Relaxed structures from a DFT study of these cases:
- the reaction O-H* + Hf(NMe2)4 → O-Hf(NMe2)3* + HNMe2 (Hf(NMe2)4 = tetrakis(dimethylamido)hafnium) at a full inhibitor layer of (dimethylamino)trimethylsilane (bound by SiMe3(NMe2) + H* → SiC3H9* + C2H7N; 2.7 per nm²), less one molecule per cell, on amorphous Al2O3 with 7.2 OH per nm²
- tetrakis(dimethylamido)hafnium adsorbed on a full inhibitor layer of (dimethylamino)trimethylsilane (bound by SiMe3(NMe2) + H* → SiC3H9* + C2H7N; 2.7 per nm²), less one molecule per cell, on amorphous Al2O3 with 7.2 OH per nm²
- the reaction O-[C3H9Si]* + Hf(NMe2)4 → O-Hf(NMe2)3* + [C3H9Si]NMe2 (Hf(NMe2)4 = tetrakis(dimethylamido)hafnium) at a full inhibitor layer of (dimethylamino)trimethylsilane (bound by SiMe3(NMe2) + H* → SiC3H9* + C2H7N; 2.7 per nm²), less one molecule per cell, on amorphous Al2O3 with 7.2 OH per nm²
- tetrakis(dimethylamido)hafnium adsorbed on a full inhibitor layer of (dimethylamino)trimethylsilane (bound by SiMe3(NMe2) + H* → SiC3H9* + C2H7N; 2.7 per nm²) on amorphous Al2O3 with 7.2 OH per nm²
- the reaction O-H* + Hf(NMe2)4 → O-Hf(NMe2)3* + HNMe2 (Hf(NMe2)4 = tetrakis(dimethylamido)hafnium) at a full inhibitor layer of (dimethylamino)trimethylsilane (bound by SiMe3(NMe2) + H* → SiC3H9* + C2H7N; 2.7 per nm²) on amorphous Al2O3 with 7.2 OH per nm²
- the reaction O-[C3H9Si]* + Hf(NMe2)4 → O-Hf(NMe2)3* + [C3H9Si]NMe2 (Hf(NMe2)4 = tetrakis(dimethylamido)hafnium) at a full inhibitor layer of (dimethylamino)trimethylsilane (bound by SiMe3(NMe2) + H* → SiC3H9* + C2H7N; 2.7 per nm²) on amorphous Al2O3 with 7.2 OH per nm²

They can include metastable forms and reference structures, such as a clean host or a free molecule. Learned potentials proposed many of the starting structures, and made any amorphous part.

A slab (Al36C14H54HfN4O61Si2), relaxed in r2SCAN+rVV10 with the first 52 atoms held:
172
Lattice="10.3634 0 0 -0.0736 10.699 0 0 0 30" pbc="T T F"
H 0.559 4.656 6
H 9.607 0.713 6.199
H 5.632 10.403 6.731
O 0.467 5.129 6.829
O 9.748 10.666 6.761
H 9.216 6.821 7.071
O 5.081 10.394 7.52
H 5.85 3.325 7.611
H 1.074 0.032 7.696
O 8.667 6.339 7.703
O 9.895 2.857 7.856
O 7.309 9.059 7.923
O 7.394 1.112 8.008
O 5.21 2.731 8.013
O 2.407 3.369 8.13
Al 9.449 4.684 8.081
Al 1.776 5.05 8.104
O 2.843 6.349 8.106
Al 8.641 10.293 8.097
O 1.708 0.529 8.281
Al 1.059 2.227 8.485
Al 5.694 1.061 8.626
O 7.882 4.029 8.639
O 9.609 8.793 8.656
Al 8.473 2.212 8.85
Al 5.698 9.097 8.78
Al 8.071 7.672 8.858
O 3.776 9.044 9.201
Al 3.864 3.176 9.336
O 0.419 4.942 9.326
O 9.387 0.712 9.424
Al 3.141 7.388 9.432
O 4.031 1.361 9.509
O 6.329 7.542 9.528
Al 2.936 10.63 9.5
O 5.972 10.427 9.972
Al 6.879 4.149 10.114
O 0.801 2.328 10.245
O 5.134 4.168 10.174
Al 10.305 8.272 10.16
O 1.593 7.613 10.329
O 9.011 7.104 10.36
O 7.605 2.534 10.503
O 2.728 4.054 10.619
Al 0.226 0.58 10.739
O 4.096 6.629 10.674
Al 0.954 4.024 10.781
O 1.936 10.629 10.955
O 7.274 5.504 11.122
Al 5.875 6.843 11.183
O 9.971 9.604 11.252
Al 4.009 4.947 11.604
Al 5.876 10.129 11.645
Al 8.891 5.924 11.699
O 10.065 4.551 11.952
Al 8.008 1.814 12.093
Al 1.999 7.28 12.082
O 9.73 1.311 12.209
O 6.366 8.458 12.189
O 4.383 10.548 12.518
O 6.883 0.545 12.589
O 2.478 5.651 12.567
O 5.239 5.964 12.608
O 0.291 7.449 12.675
Al 2.546 10.398 12.694
O 4.492 3.598 12.813
Al 10.099 9.149 12.901
O 2.756 8.531 13.074
O 7.605 3.116 13.176
O 2.297 1.442 13.306
O 8.632 5.939 13.502
O 0.891 10.239 13.532
Al 0.373 1.225 13.729
Al 3.505 2.548 13.803
Al 6.014 3.336 13.814
Al 9.704 4.351 13.825
Al 7.081 8.53 13.859
O 8.828 8.628 13.964
Al 5.349 0.226 14.066
Al 2.26 5.395 14.302
Al 5.151 6.145 14.307
O 0.216 2.891 14.371
Al 9.969 7.057 14.443
O 5.056 1.911 14.509
O 0.557 5.525 14.53
H 1.615 3.34 14.844
O 2.578 3.712 14.807
O 6.513 7.149 14.759
O 6.62 9.988 14.812
O 6.042 4.726 14.929
O 3.514 6.54 14.87
Al 2.863 8.325 14.948
O 3.872 9.997 14.93
O 9.428 0.846 14.967
Al 7.655 5.64 15.084
O 1.011 8.038 15.193
O 8.645 4.172 15.343
Al 8.034 10.665 15.714
Al 9.236 2.529 15.777
O 8.867 6.771 15.932
H 3.877 10.055 15.904
H 0.925 8.176 16.147
O 7.601 1.623 16.288
H 8.568 7.608 16.337
O 3.056 8.513 16.706
H 5.59 7.654 16.859
O 8.447 9.51 16.931
H 6.999 1.88 16.988
H 0.455 5.692 17.08
O 10.126 2.613 17.249
H 1.959 4.774 17.259
H 4.247 5.357 17.317
H 3.362 7.816 17.295
H 0.689 0.483 17.699
C 1.067 5.126 17.784
H 6.82 6.778 17.814
H 1.239 9.519 17.755
H 5.03 10.223 17.794
C 5.926 7.421 17.875
H 3.628 0.424 18.197
C 0.57 10.234 18.242
C 4.617 5.456 18.349
H 6.274 8.38 18.296
Si 0.094 3.666 18.441
H 5.526 4.835 18.423
Si 9.17 9.661 18.414
H 8.258 4.816 18.459
C 4.613 0.111 18.577
H 1.396 5.797 18.582
H 5.208 1.026 18.741
N 4.891 6.829 18.698
H 9.6 7.217 18.662
H 8.308 1.184 18.966
H 3.86 5.04 19.016
C 8.867 4.296 19.207
H 0.988 10.416 19.239
H 2.041 2.418 19.329
C 9.137 8.003 19.264
C 8.29 0.2 19.441
H 8.123 7.689 19.519
H 8.269 3.483 19.627
H 7.177 10.594 19.593
C 1.118 2.821 19.757
N 4.428 10.04 19.792
H 1.833 8.138 19.918
H 9.065 5.009 20.011
H 0.579 1.99 20.218
H 9.695 8.07 20.2
Hf 4.678 8.071 20.298
H 8.745 0.31 20.431
H 1.396 3.524 20.548
H 2.973 0.553 20.643
H 1.203 6.724 20.772
C 3.966 0.144 20.879
C 1.795 7.644 20.897
H 4.625 0.992 21.119
H 6.303 5.784 21.19
N 3.124 7.36 21.391
H 7.887 6.481 21.55
N 6.282 7.864 21.524
H 1.231 8.305 21.576
C 6.816 6.543 21.791
H 3.788 10.242 21.792
H 8.054 8.909 22.011
H 6.57 9.872 22.058
C 6.985 8.884 22.27
H 2.563 5.709 22.581
C 3.095 6.669 22.659
H 6.703 6.265 22.85
H 4.108 6.468 23.01
H 2.58 7.26 23.432
H 6.917 8.71 23.354

A slab (Al36C6H30O61Si2), relaxed in r2SCAN+rVV10 with the first 52 atoms held:
135
Lattice="10.3634 0 0 -0.0736 10.699 0 0 0 27.5" pbc="T T F"
H 0.559 4.656 6
H 9.607 0.713 6.199
H 5.632 10.403 6.731
O 0.467 5.129 6.829
O 9.748 10.666 6.761
H 9.216 6.821 7.071
O 5.081 10.394 7.52
H 5.85 3.325 7.611
H 1.074 0.032 7.696
O 8.667 6.339 7.703
O 9.895 2.857 7.856
O 7.309 9.059 7.923
O 7.394 1.112 8.008
O 5.21 2.731 8.013
O 2.407 3.369 8.13
Al 9.449 4.684 8.081
Al 1.776 5.05 8.104
O 2.843 6.349 8.106
Al 8.641 10.293 8.097
O 1.708 0.529 8.281
Al 1.059 2.227 8.485
Al 5.694 1.061 8.626
O 7.882 4.029 8.639
O 9.609 8.793 8.656
Al 8.473 2.212 8.85
Al 5.698 9.097 8.78
Al 8.071 7.672 8.858
O 3.776 9.044 9.201
Al 3.864 3.176 9.336
O 0.419 4.942 9.326
O 9.387 0.712 9.424
Al 3.141 7.388 9.432
O 4.031 1.361 9.509
O 6.329 7.542 9.528
Al 2.936 10.63 9.5
O 5.972 10.427 9.972
Al 6.879 4.149 10.114
O 0.801 2.328 10.245
O 5.134 4.168 10.174
Al 10.305 8.272 10.16
O 1.593 7.613 10.329
O 9.011 7.104 10.36
O 7.605 2.534 10.503
O 2.728 4.054 10.619
Al 0.226 0.58 10.739
O 4.096 6.629 10.674
Al 0.954 4.024 10.781
O 1.936 10.629 10.955
O 7.274 5.504 11.122
Al 5.875 6.843 11.183
O 9.971 9.604 11.252
Al 4.009 4.947 11.604
Al 5.879 10.122 11.643
Al 8.892 5.928 11.702
O 10.067 4.554 11.955
Al 8.006 1.816 12.092
Al 1.995 7.277 12.081
O 9.728 1.313 12.203
O 6.369 8.454 12.197
O 4.382 10.546 12.505
O 6.874 0.553 12.585
O 2.477 5.65 12.566
O 5.237 5.973 12.618
O 0.286 7.441 12.673
Al 2.548 10.397 12.687
O 4.49 3.602 12.81
Al 10.1 9.143 12.902
O 2.754 8.529 13.07
O 7.603 3.119 13.174
O 2.299 1.442 13.3
O 8.628 5.937 13.507
O 0.893 10.239 13.524
Al 0.379 1.226 13.716
Al 3.506 2.548 13.798
Al 6.013 3.341 13.809
Al 9.706 4.351 13.826
Al 7.075 8.519 13.876
Al 5.36 0.232 14.046
O 8.825 8.621 13.965
Al 2.26 5.391 14.3
Al 5.145 6.152 14.321
O 0.219 2.891 14.36
O 5.058 1.913 14.5
O 0.56 5.529 14.54
Al 9.962 7.055 14.451
H 1.624 3.338 14.85
O 2.582 3.711 14.808
O 6.502 7.152 14.802
O 6.624 9.994 14.798
O 9.433 0.84 14.947
O 6.039 4.725 14.93
O 3.502 6.543 14.875
Al 2.862 8.337 14.94
O 3.886 10.001 14.915
Al 7.654 5.632 15.09
O 0.999 8.054 15.187
O 8.65 4.163 15.345
Al 8.043 10.658 15.694
Al 9.252 2.517 15.767
O 8.862 6.76 15.938
H 3.917 10.062 15.887
H 0.833 8.379 16.082
O 7.624 1.612 16.293
H 8.555 7.599 16.332
O 3.101 8.554 16.687
O 8.462 9.476 16.879
H 7.039 1.872 17.005
H 0.634 5.599 17.123
O 10.172 2.571 17.224
H 3.05 7.795 17.268
H 2.089 4.686 17.573
H 0.645 0.326 17.919
C 1.118 5.044 17.931
H 1.12 9.343 17.975
H 8.241 4.799 18.231
Si 9.02 9.564 18.432
C 0.448 10.071 18.439
Si 0.038 3.603 18.458
H 9.393 7.125 18.651
H 1.299 5.73 18.764
H 8.298 1.132 18.991
C 8.743 4.259 19.039
H 7.78 7.557 19.221
C 8.825 7.879 19.2
H 6.94 10.637 19.273
C 8.086 0.13 19.369
H 8.089 3.445 19.363
H 0.802 10.212 19.465
H 1.812 2.26 19.56
C 0.87 2.717 19.876
H 8.843 4.95 19.879
H 9.191 7.88 20.23
H 0.237 1.922 20.277
H 8.327 0.126 20.435
H 1.091 3.411 20.691

A slab (Al36C6H30O61Si2), relaxed in r2SCAN+rVV10 with the first 52 atoms held:
135
Lattice="10.3634 0 0 -0.0736 10.699 0 0 0 27.5" pbc="T T F"
H 0.559 4.656 6
H 9.607 0.713 6.199
H 5.632 10.403 6.731
O 0.467 5.129 6.829
O 9.748 10.666 6.761
H 9.216 6.821 7.071
O 5.081 10.394 7.52
H 5.85 3.325 7.611
H 1.074 0.032 7.696
O 8.667 6.339 7.703
O 9.895 2.857 7.856
O 7.309 9.059 7.923
O 7.394 1.112 8.008
O 5.21 2.731 8.013
O 2.407 3.369 8.13
Al 9.449 4.684 8.081
Al 1.776 5.05 8.104
O 2.843 6.349 8.106
Al 8.641 10.293 8.097
O 1.708 0.529 8.281
Al 1.059 2.227 8.485
Al 5.694 1.061 8.626
O 7.882 4.029 8.639
O 9.609 8.793 8.656
Al 8.473 2.212 8.85
Al 5.698 9.097 8.78
Al 8.071 7.672 8.858
O 3.776 9.044 9.201
Al 3.864 3.176 9.336
O 0.419 4.942 9.326
O 9.387 0.712 9.424
Al 3.141 7.388 9.432
O 4.031 1.361 9.509
O 6.329 7.542 9.528
Al 2.936 10.63 9.5
O 5.972 10.427 9.972
Al 6.879 4.149 10.114
O 0.801 2.328 10.245
O 5.134 4.168 10.174
Al 10.305 8.272 10.16
O 1.593 7.613 10.329
O 9.011 7.104 10.36
O 7.605 2.534 10.503
O 2.728 4.054 10.619
Al 0.226 0.58 10.739
O 4.096 6.629 10.674
Al 0.954 4.024 10.781
O 1.936 10.629 10.955
O 7.274 5.504 11.122
Al 5.875 6.843 11.183
O 9.971 9.604 11.252
Al 4.009 4.947 11.604
Al 5.879 10.122 11.642
Al 8.892 5.928 11.702
O 10.067 4.554 11.955
Al 8.006 1.816 12.092
Al 1.995 7.277 12.081
O 9.728 1.313 12.203
O 6.369 8.454 12.197
O 4.381 10.546 12.504
O 6.873 0.553 12.585
O 2.477 5.65 12.566
O 5.237 5.973 12.618
O 0.286 7.441 12.672
Al 2.548 10.398 12.687
O 4.49 3.602 12.81
Al 10.1 9.143 12.902
O 2.753 8.529 13.07
O 7.603 3.119 13.174
O 2.299 1.443 13.3
O 8.628 5.937 13.507
O 0.893 10.239 13.524
Al 0.378 1.226 13.716
Al 3.506 2.548 13.798
Al 6.013 3.341 13.809
Al 9.706 4.351 13.826
Al 7.075 8.519 13.876
Al 5.36 0.233 14.045
O 8.825 8.621 13.965
Al 2.26 5.392 14.3
Al 5.145 6.152 14.321
O 0.219 2.89 14.36
O 5.058 1.913 14.5
O 0.56 5.529 14.54
Al 9.962 7.055 14.451
H 1.624 3.338 14.85
O 2.582 3.711 14.808
O 6.502 7.152 14.802
O 6.624 9.994 14.798
O 9.433 0.839 14.947
O 6.039 4.725 14.93
O 3.502 6.543 14.875
Al 2.862 8.338 14.94
O 3.886 10.001 14.915
Al 7.654 5.632 15.09
O 0.999 8.054 15.187
O 8.65 4.163 15.345
Al 8.042 10.658 15.694
Al 9.253 2.517 15.767
O 8.862 6.76 15.938
H 3.917 10.062 15.886
H 0.835 8.377 16.083
O 7.624 1.612 16.292
H 8.554 7.6 16.332
O 3.1 8.555 16.687
O 8.46 9.476 16.879
H 7.038 1.873 17.004
H 0.626 5.601 17.126
O 10.172 2.569 17.224
H 3.052 7.796 17.268
H 2.086 4.693 17.571
H 0.649 0.307 17.924
C 1.114 5.046 17.932
H 1.11 9.32 17.997
H 8.241 4.795 18.242
Si 9.01 9.561 18.435
Si 0.039 3.6 18.459
C 0.441 10.057 18.451
H 9.365 7.12 18.657
H 1.293 5.731 18.766
H 8.298 1.135 18.987
C 8.745 4.251 19.047
H 7.752 7.563 19.216
C 8.798 7.878 19.202
H 6.932 10.646 19.268
C 8.079 0.134 19.366
H 8.093 3.435 19.368
H 1.817 2.254 19.55
H 0.789 10.202 19.478
C 0.879 2.712 19.871
H 8.846 4.939 19.889
H 9.158 7.876 20.235
H 0.246 1.918 20.275
H 8.318 0.13 20.433
H 1.106 3.404 20.686

A slab (Al36C14H54HfN4O61Si2), relaxed in r2SCAN+rVV10 with the first 52 atoms held:
172
Lattice="10.3634 0 0 -0.0736 10.699 0 0 0 30" pbc="T T F"
H 0.559 4.656 6
H 9.607 0.713 6.199
H 5.632 10.403 6.731
O 0.467 5.129 6.829
O 9.748 10.666 6.761
H 9.216 6.821 7.071
O 5.081 10.394 7.52
H 5.85 3.325 7.611
H 1.074 0.032 7.696
O 8.667 6.339 7.703
O 9.895 2.857 7.856
O 7.309 9.059 7.923
O 7.394 1.112 8.008
O 5.21 2.731 8.013
O 2.407 3.369 8.13
Al 9.449 4.684 8.081
Al 1.776 5.05 8.104
O 2.843 6.349 8.106
Al 8.641 10.293 8.097
O 1.708 0.529 8.281
Al 1.059 2.227 8.485
Al 5.694 1.061 8.626
O 7.882 4.029 8.639
O 9.609 8.793 8.656
Al 8.473 2.212 8.85
Al 5.698 9.097 8.78
Al 8.071 7.672 8.858
O 3.776 9.044 9.201
Al 3.864 3.176 9.336
O 0.419 4.942 9.326
O 9.387 0.712 9.424
Al 3.141 7.388 9.432
O 4.031 1.361 9.509
O 6.329 7.542 9.528
Al 2.936 10.63 9.5
O 5.972 10.427 9.972
Al 6.879 4.149 10.114
O 0.801 2.328 10.245
O 5.134 4.168 10.174
Al 10.305 8.272 10.16
O 1.593 7.613 10.329
O 9.011 7.104 10.36
O 7.605 2.534 10.503
O 2.728 4.054 10.619
Al 0.226 0.58 10.739
O 4.096 6.629 10.674
Al 0.954 4.024 10.781
O 1.936 10.629 10.955
O 7.274 5.504 11.122
Al 5.875 6.843 11.183
O 9.971 9.604 11.252
Al 4.009 4.947 11.604
Al 5.87 10.121 11.637
Al 8.893 5.918 11.697
O 10.076 4.552 11.958
Al 8.005 1.812 12.087
Al 2.014 7.298 12.105
O 9.727 1.309 12.208
O 6.371 8.451 12.173
O 4.368 10.536 12.495
O 6.867 0.556 12.566
O 2.493 5.664 12.584
O 5.237 5.965 12.608
O 0.307 7.457 12.702
Al 2.536 10.38 12.707
O 4.478 3.599 12.804
Al 10.093 9.148 12.9
O 2.755 8.53 13.132
O 7.6 3.114 13.168
O 2.291 1.43 13.318
O 8.646 5.94 13.496
O 0.877 10.235 13.551
Al 0.359 1.221 13.732
Al 3.494 2.548 13.796
Al 6.006 3.332 13.791
Al 9.72 4.354 13.832
Al 7.082 8.521 13.842
Al 5.334 0.227 14.027
O 8.829 8.623 13.968
Al 2.271 5.41 14.316
Al 5.145 6.149 14.304
O 0.21 2.882 14.384
O 5.053 1.908 14.48
Al 9.983 7.067 14.467
O 0.566 5.529 14.554
O 6.515 7.145 14.746
O 6.593 9.983 14.744
O 2.581 3.718 14.812
H 1.624 3.344 14.862
O 6.038 4.719 14.906
O 3.525 6.541 14.923
O 3.908 9.984 14.938
O 9.386 0.837 14.954
Al 7.656 5.636 15.054
Al 2.889 8.348 15.078
O 8.641 4.171 15.331
O 1.035 8.023 15.281
Al 7.959 10.67 15.673
Al 9.203 2.518 15.766
O 8.848 6.766 15.929
H 3.964 10.12 15.902
H 0.919 8.16 16.232
O 7.557 1.627 16.258
H 8.505 7.604 16.299
H 0.408 10.364 16.63
H 3.864 1.703 16.688
H 2.566 0.484 16.786
O 3.142 8.521 16.837
H 6.938 1.874 16.949
H 5.509 7.516 16.863
O 8.199 9.445 16.865
H 0.639 5.565 17.046
H 5.797 5.763 17.045
O 10.063 2.604 17.258
C 3.243 1.102 17.371
H 2.002 4.554 17.562
H 3.583 6.45 17.63
C 5.575 6.697 17.578
C 0.367 10.289 17.72
H 2.617 1.814 17.93
C 1.068 5.026 17.893
H 0.59 0.596 18.103
H 8.145 4.941 18.084
H 1.182 9.649 18.054
H 5.486 1.885 18.233
Si 9.103 9.567 18.242
N 4.077 0.308 18.263
N 4.319 6.58 18.323
H 6.401 6.901 18.254
H 10.104 7.301 18.38
Si 10.249 3.682 18.454
H 4.7 4.516 18.659
H 1.3 5.743 18.685
Hf 3.757 8.969 18.709
C 8.573 4.386 18.923
H 8.424 7.272 18.894
C 9.343 7.855 18.931
C 4.952 1.233 18.952
H 8.162 0.95 19.12
H 7.887 3.574 19.184
C 4.356 5.403 19.206
C 8.195 10.623 19.48
H 5.695 0.725 19.556
H 4.388 1.925 19.603
H 3.363 5.194 19.598
H 7.2 10.196 19.635
H 1.627 2.523 19.818
H 8.629 5.061 19.78
C 0.607 2.879 19.982
H 5.035 5.582 20.037
H 6.551 7.132 20.02
H 9.66 7.901 19.975
N 2.196 8.895 20.041
H 1.7 0.212 20.072
N 5.238 8.783 20.191
H 0.006 2.029 20.315
H 8.707 10.658 20.445
H 2.777 6.925 20.507
C 6.23 7.886 20.732
C 1.501 10 20.654
H 0.641 3.602 20.803
H 0.421 9.811 20.751
C 2.143 7.725 20.894
H 1.122 7.319 20.978
H 4.125 10.43 20.964
H 7.135 8.422 21.059
C 4.908 9.727 21.257
H 5.848 7.356 21.622
H 5.786 10.326 21.551
H 1.876 10.195 21.673
H 2.489 7.948 21.916
H 4.559 9.203 22.159

A slab (Al36C12H47HfN3O61Si2), relaxed in r2SCAN+rVV10 with the first 52 atoms held:
162
Lattice="10.3634 0 0 -0.0736 10.699 0 0 0 30" pbc="T T F"
H 0.559 4.656 6
H 9.607 0.713 6.199
H 5.632 10.403 6.731
O 0.467 5.129 6.829
O 9.748 10.666 6.761
H 9.216 6.821 7.071
O 5.081 10.394 7.52
H 5.85 3.325 7.611
H 1.074 0.032 7.696
O 8.667 6.339 7.703
O 9.895 2.857 7.856
O 7.309 9.059 7.923
O 7.394 1.112 8.008
O 5.21 2.731 8.013
O 2.407 3.369 8.13
Al 9.449 4.684 8.081
Al 1.776 5.05 8.104
O 2.843 6.349 8.106
Al 8.641 10.293 8.097
O 1.708 0.529 8.281
Al 1.059 2.227 8.485
Al 5.694 1.061 8.626
O 7.882 4.029 8.639
O 9.609 8.793 8.656
Al 8.473 2.212 8.85
Al 5.698 9.097 8.78
Al 8.071 7.672 8.858
O 3.776 9.044 9.201
Al 3.864 3.176 9.336
O 0.419 4.942 9.326
O 9.387 0.712 9.424
Al 3.141 7.388 9.432
O 4.031 1.361 9.509
O 6.329 7.542 9.528
Al 2.936 10.63 9.5
O 5.972 10.427 9.972
Al 6.879 4.149 10.114
O 0.801 2.328 10.245
O 5.134 4.168 10.174
Al 10.305 8.272 10.16
O 1.593 7.613 10.329
O 9.011 7.104 10.36
O 7.605 2.534 10.503
O 2.728 4.054 10.619
Al 0.226 0.58 10.739
O 4.096 6.629 10.674
Al 0.954 4.024 10.781
O 1.936 10.629 10.955
O 7.274 5.504 11.122
Al 5.875 6.843 11.183
O 9.971 9.604 11.252
Al 4.009 4.947 11.604
Al 5.875 10.115 11.636
Al 8.891 5.925 11.699
O 10.067 4.552 11.953
Al 8.003 1.813 12.091
Al 2.001 7.283 12.089
O 9.723 1.306 12.208
O 6.371 8.453 12.191
O 4.378 10.546 12.489
O 6.865 0.549 12.583
O 2.483 5.654 12.575
O 5.24 5.97 12.615
O 0.293 7.447 12.68
Al 2.546 10.393 12.696
O 4.485 3.604 12.808
Al 10.097 9.146 12.9
O 2.749 8.533 13.09
O 7.596 3.115 13.17
O 2.297 1.436 13.313
O 8.63 5.938 13.502
O 0.886 10.236 13.54
Al 0.367 1.222 13.727
Al 3.502 2.55 13.798
Al 6.008 3.348 13.805
Al 9.706 4.35 13.825
Al 7.08 8.522 13.869
Al 5.378 0.241 14.015
O 8.828 8.618 13.96
Al 2.264 5.404 14.312
Al 5.146 6.157 14.315
O 0.212 2.887 14.366
Al 9.966 7.052 14.444
O 5.061 1.912 14.486
O 0.558 5.519 14.54
O 2.583 3.715 14.812
O 6.506 7.155 14.786
O 6.622 9.994 14.791
H 1.625 3.345 14.856
O 6.034 4.73 14.928
O 3.513 6.557 14.884
O 3.904 9.987 14.892
O 9.413 0.847 14.959
Al 2.864 8.338 14.98
Al 7.65 5.64 15.087
O 1.017 8.013 15.217
O 8.634 4.166 15.332
Al 8.021 10.659 15.705
Al 9.225 2.527 15.767
H 3.917 10.156 15.847
O 8.867 6.76 15.93
H 0.932 8.063 16.179
O 7.602 1.61 16.307
H 8.56 7.601 16.323
O 3.041 8.514 16.75
H 2.949 0.929 16.858
O 8.436 9.462 16.875
H 6.99 1.87 16.997
H 4.476 1.816 17.071
H 0.838 5.495 17.085
H 5.225 6.865 17.123
O 10.13 2.622 17.226
H 1.132 9.844 17.209
H 0.493 0.715 17.597
C 3.638 1.337 17.603
H 2.196 4.491 17.62
H 6.834 7.033 17.846
C 1.252 4.947 17.937
C 0.555 10.393 17.956
H 3.093 2.139 18.12
C 5.772 6.85 18.067
H 8.352 5.008 18.193
H 10.218 7.272 18.302
Si 9.284 9.577 18.288
N 4.085 0.315 18.527
Si 0.032 3.631 18.47
H 5.696 5.835 18.491
Hf 3.611 9 18.533
H 1.473 5.661 18.732
H 1.141 10.445 18.876
C 8.765 4.392 18.995
N 5.226 7.839 18.971
C 9.575 7.867 18.954
H 8.652 7.305 19.093
H 8.31 0.931 19.185
H 5.778 1.408 19.213
H 8.04 3.605 19.228
C 8.291 10.586 19.504
C 4.873 0.903 19.59
H 7.275 10.193 19.573
H 1.672 2.204 19.706
C 0.725 2.697 19.938
H 8.86 5.022 19.882
H 10.077 7.935 19.923
H 4.293 1.653 20.149
H 2.975 6.572 20.178
H 5.206 0.144 20.304
H 0.03 1.927 20.282
C 5.813 7.745 20.292
H 6.886 7.979 20.291
N 2.532 8.627 20.256
H 8.731 10.568 20.505
H 5.703 6.73 20.704
H 0.903 3.382 20.773
C 2.451 7.292 20.812
H 2.087 10.613 20.792
H 1.412 6.942 20.925
H 5.321 8.435 20.983
C 1.933 9.593 21.15
H 0.846 9.443 21.27
H 2.913 7.248 21.812
H 2.372 9.526 22.158

A slab (Al36C6H30O61Si2), relaxed in r2SCAN+rVV10 with the first 52 atoms held:
135
Lattice="10.3634 0 0 -0.0736 10.699 0 0 0 27.5" pbc="T T F"
H 0.559 4.656 6
H 9.607 0.713 6.199
H 5.632 10.403 6.731
O 0.467 5.129 6.829
O 9.748 10.666 6.761
H 9.216 6.821 7.071
O 5.081 10.394 7.52
H 5.85 3.325 7.611
H 1.074 0.032 7.696
O 8.667 6.339 7.703
O 9.895 2.857 7.856
O 7.309 9.059 7.923
O 7.394 1.112 8.008
O 5.21 2.731 8.013
O 2.407 3.369 8.13
Al 9.449 4.684 8.081
Al 1.776 5.05 8.104
O 2.843 6.349 8.106
Al 8.641 10.293 8.097
O 1.708 0.529 8.281
Al 1.059 2.227 8.485
Al 5.694 1.061 8.626
O 7.882 4.029 8.639
O 9.609 8.793 8.656
Al 8.473 2.212 8.85
Al 5.698 9.097 8.78
Al 8.071 7.672 8.858
O 3.776 9.044 9.201
Al 3.864 3.176 9.336
O 0.419 4.942 9.326
O 9.387 0.712 9.424
Al 3.141 7.388 9.432
O 4.031 1.361 9.509
O 6.329 7.542 9.528
Al 2.936 10.63 9.5
O 5.972 10.427 9.972
Al 6.879 4.149 10.114
O 0.801 2.328 10.245
O 5.134 4.168 10.174
Al 10.305 8.272 10.16
O 1.593 7.613 10.329
O 9.011 7.104 10.36
O 7.605 2.534 10.503
O 2.728 4.054 10.619
Al 0.226 0.58 10.739
O 4.096 6.629 10.674
Al 0.954 4.024 10.781
O 1.936 10.629 10.955
O 7.274 5.504 11.122
Al 5.875 6.843 11.183
O 9.971 9.604 11.252
Al 4.009 4.947 11.604
Al 5.88 10.122 11.641
Al 8.893 5.927 11.704
O 10.068 4.553 11.956
Al 8.006 1.817 12.092
Al 1.993 7.277 12.082
O 9.728 1.313 12.202
O 6.369 8.453 12.196
O 4.38 10.544 12.499
O 6.872 0.556 12.582
O 2.478 5.65 12.568
O 5.237 5.975 12.62
O 0.284 7.439 12.673
Al 2.547 10.396 12.688
O 4.492 3.602 12.808
Al 10.098 9.142 12.902
O 2.752 8.529 13.071
O 7.606 3.119 13.178
O 2.298 1.442 13.297
O 8.627 5.933 13.51
O 0.892 10.238 13.525
Al 0.376 1.224 13.714
Al 3.505 2.548 13.793
Al 6.013 3.341 13.809
Al 9.705 4.349 13.829
Al 7.073 8.518 13.875
Al 5.355 0.234 14.039
O 8.824 8.618 13.966
Al 2.261 5.394 14.302
Al 5.145 6.153 14.323
O 0.218 2.887 14.362
O 5.056 1.913 14.498
O 0.56 5.527 14.542
Al 9.962 7.053 14.454
H 1.623 3.337 14.845
O 2.582 3.711 14.803
O 6.503 7.151 14.804
O 6.616 9.995 14.79
O 9.424 0.834 14.937
O 6.039 4.725 14.931
O 3.501 6.548 14.879
Al 2.859 8.342 14.941
O 3.878 10.009 14.906
Al 7.655 5.628 15.093
O 0.996 8.053 15.191
O 8.654 4.161 15.354
Al 8.032 10.66 15.688
Al 9.253 2.509 15.767
O 8.862 6.758 15.943
H 3.899 10.079 15.877
H 0.83 8.39 16.081
O 7.618 1.614 16.289
H 8.544 7.603 16.317
O 3.091 8.586 16.685
O 8.417 9.466 16.871
H 7.062 1.864 17.027
H 0.674 5.54 17.144
O 10.182 2.521 17.217
H 3.002 7.851 17.291
H 2.168 4.635 17.468
C 1.217 4.965 17.899
H 0.692 10.313 18.189
H 0.705 8.548 18.336
H 8.366 4.673 18.443
Si 0.18 3.503 18.457
Si 8.754 9.449 18.483
H 1.441 5.626 18.741
C 0.241 9.465 18.713
H 8.498 7.005 18.765
H 8.512 1.161 18.879
H 6.952 7.829 18.994
H 6.99 0.283 19.156
C 8.961 4.169 19.211
C 8.025 7.89 19.195
C 8.075 0.252 19.298
H 2.038 2.108 19.325
H 8.351 3.37 19.639
C 1.123 2.534 19.746
H 0.515 9.546 19.768
H 9.154 4.896 20.003
H 0.523 1.707 20.133
H 8.164 7.841 20.278
H 8.264 0.258 20.374
H 1.407 3.165 20.592
